Relaxed structures: Sc(0001) on CaF2(110) (fluorite structure)

The metal film is strained to fit the substrate, and the learned potential PET-MAD placed it. DFT then relaxed the substrate's upper half and the film's two nearest planes, with the rest of the film rigid.

The strained film alone (48 Sc atoms), relaxed in r2SCAN+rVV10:
48
Lattice="-7.6596 5.4162 0 -3.8298 -10.8323 0 0 0 29.5058" pbc="T T F"
Sc -2.573 -6.08 15.948
Sc -10.551 -3.818 15.947
Sc -5.446 -7.43 16.01
Sc -8.001 -5.619 15.987
Sc -5.136 -4.272 15.981
Sc -2.256 -2.915 15.986
Sc -7.689 -2.459 16.022
Sc -4.82 -1.116 15.953
Sc -1.928 0.253 16
Sc -7.364 0.695 16.043
Sc -4.474 2.044 15.95
Sc -7.026 3.846 16.019
Sc -3.937 -10.698 18.62
Sc -6.495 -8.893 18.636
Sc -3.617 -7.546 18.622
Sc -9.038 -7.095 18.632
Sc -6.166 -5.733 18.637
Sc -3.292 -4.385 18.607
Sc -8.725 -3.936 18.632
Sc -5.849 -2.574 18.622
Sc -2.984 -1.222 18.637
Sc -8.411 -0.774 18.642
Sc -5.527 0.578 18.627
Sc -8.087 2.394 18.654
Sc -5.44 -7.412 21.35
Sc -2.568 -6.058 21.35
Sc -7.993 -5.606 21.35
Sc -5.121 -4.252 21.35
Sc -10.546 -3.801 21.35
Sc -2.249 -2.898 21.35
Sc -7.674 -2.447 21.35
Sc -4.802 -1.093 21.35
Sc -1.929 0.261 21.35
Sc -7.355 0.713 21.35
Sc -4.483 2.067 21.35
Sc -7.036 3.872 21.35
Sc -3.951 -10.721 23.942
Sc -6.504 -8.916 23.942
Sc -3.632 -7.562 23.942
Sc -9.057 -7.111 23.942
Sc -6.185 -5.757 23.942
Sc -3.312 -4.403 23.942
Sc -8.738 -3.951 23.942
Sc -5.866 -2.597 23.942
Sc -2.993 -1.243 23.942
Sc -8.419 -0.792 23.942
Sc -5.547 0.562 23.942
Sc -8.1 2.368 23.942

The substrate's slab alone (25 Ca and 50 F atoms), relaxed in r2SCAN+rVV10:
75
Lattice="-7.6596 5.4162 0 -3.8298 -10.8323 0 0 0 29.5058" pbc="T T F"
F -9.575 -6.705 5.501
F -5.745 -6.705 5.501
F -9.575 -4.122 5.5
F -5.745 -4.122 5.5
F -1.915 -4.122 5.5
F -9.575 -1.289 5.501
F -5.745 -1.289 5.501
F -1.915 -1.289 5.501
F -5.745 1.294 5.5
F -1.915 1.294 5.5
Ca -3.83 -10.83 5.657
Ca -7.66 -5.414 5.657
Ca -3.83 -5.414 5.657
Ca -7.66 0.002 5.657
Ca -3.83 0.003 5.657
F -3.83 -9.47 7.443
Ca -5.745 -8.123 7.361
F -7.66 -6.774 7.443
F -3.83 -6.774 7.443
F -7.66 -4.054 7.443
F -3.83 -4.054 7.443
Ca -9.575 -2.706 7.361
Ca -5.745 -2.706 7.361
Ca -1.915 -2.706 7.361
F -7.66 -1.358 7.443
F -3.83 -1.358 7.443
F -7.66 1.362 7.443
F -3.83 1.362 7.443
Ca -5.745 2.71 7.361
F -7.66 4.058 7.443
F -5.745 -6.77 9.341
Ca -7.66 -5.416 9.341
Ca -3.83 -5.416 9.341
F -9.575 -4.062 9.341
F -5.745 -4.062 9.341
F -1.915 -4.062 9.341
F -9.575 -1.354 9.341
F -5.745 -1.354 9.341
F -1.915 -1.354 9.341
Ca -7.66 0 9.341
Ca -3.83 0 9.341
Ca 0 0 9.341
F -5.745 1.354 9.341
F -1.915 1.354 9.341
F -5.745 4.062 9.341
F -3.83 -9.472 11.239
F -7.66 -6.776 11.239
F -3.83 -6.776 11.239
F -7.66 -4.056 11.239
F -3.83 -4.056 11.239
F -7.66 -1.36 11.239
F -3.83 -1.36 11.239
F -7.66 1.36 11.239
F -3.83 1.36 11.239
F -7.66 4.056 11.239
Ca -5.745 -8.124 11.322
Ca -9.575 -2.708 11.322
Ca -5.745 -2.708 11.322
Ca -1.915 -2.708 11.322
Ca -5.745 2.708 11.322
Ca -7.66 -5.415 13.025
Ca -3.83 -5.415 13.025
Ca -7.66 0.001 13.025
Ca -3.83 0.001 13.025
Ca 0 0.001 13.025
F -9.575 -6.707 13.18
F -5.745 -6.707 13.18
F -9.575 -4.123 13.18
F -5.745 -4.123 13.18
F -1.915 -4.123 13.18
F -9.575 -1.29 13.18
F -5.745 -1.29 13.18
F -1.915 -1.29 13.18
F -5.745 1.293 13.18
F -1.915 1.293 13.18

The strained film alone (48 Sc atoms), relaxed in r2SCAN+rVV10:
48
Lattice="-7.6596 5.4162 0 -3.8298 -10.8323 0 0 0 29.5058" pbc="T T F"
Sc -5.423 -7.6 15.196
Sc -2.551 -6.246 15.196
Sc -7.976 -5.795 15.196
Sc -5.104 -4.441 15.196
Sc -10.53 -3.99 15.196
Sc -2.232 -3.087 15.196
Sc -7.657 -2.635 15.196
Sc -4.785 -1.281 15.196
Sc -1.913 0.073 15.196
Sc -7.338 0.524 15.196
Sc -4.466 1.878 15.196
Sc -7.019 3.683 15.196
Sc -3.595 -7.718 17.845
Sc -6.148 -5.913 17.845
Sc -3.275 -4.559 17.845
Sc -8.701 -4.107 17.845
Sc -5.829 -2.753 17.845
Sc -2.956 -1.399 17.845
Sc -8.382 -0.948 17.845
Sc -0.084 -0.045 17.845
Sc -5.51 0.406 17.845
Sc -2.637 1.76 17.845
Sc -8.063 2.212 17.845
Sc -5.19 3.566 17.845
Sc -5.411 -7.58 20.55
Sc -2.538 -6.226 20.55
Sc -7.964 -5.774 20.55
Sc -5.091 -4.42 20.55
Sc -10.517 -3.969 20.55
Sc -2.219 -3.066 20.55
Sc -7.645 -2.615 20.55
Sc -4.772 -1.261 20.55
Sc -1.9 0.093 20.55
Sc -7.325 0.545 20.55
Sc -4.453 1.899 20.55
Sc -7.006 3.704 20.55
Sc -3.602 -7.73 23.142
Sc -6.155 -5.925 23.142
Sc -3.283 -4.571 23.142
Sc -8.708 -4.119 23.142
Sc -5.836 -2.765 23.142
Sc -2.964 -1.411 23.142
Sc -8.389 -0.96 23.142
Sc -0.091 -0.057 23.142
Sc -5.517 0.394 23.142
Sc -2.645 1.748 23.142
Sc -8.07 2.2 23.142
Sc -5.198 3.554 23.142
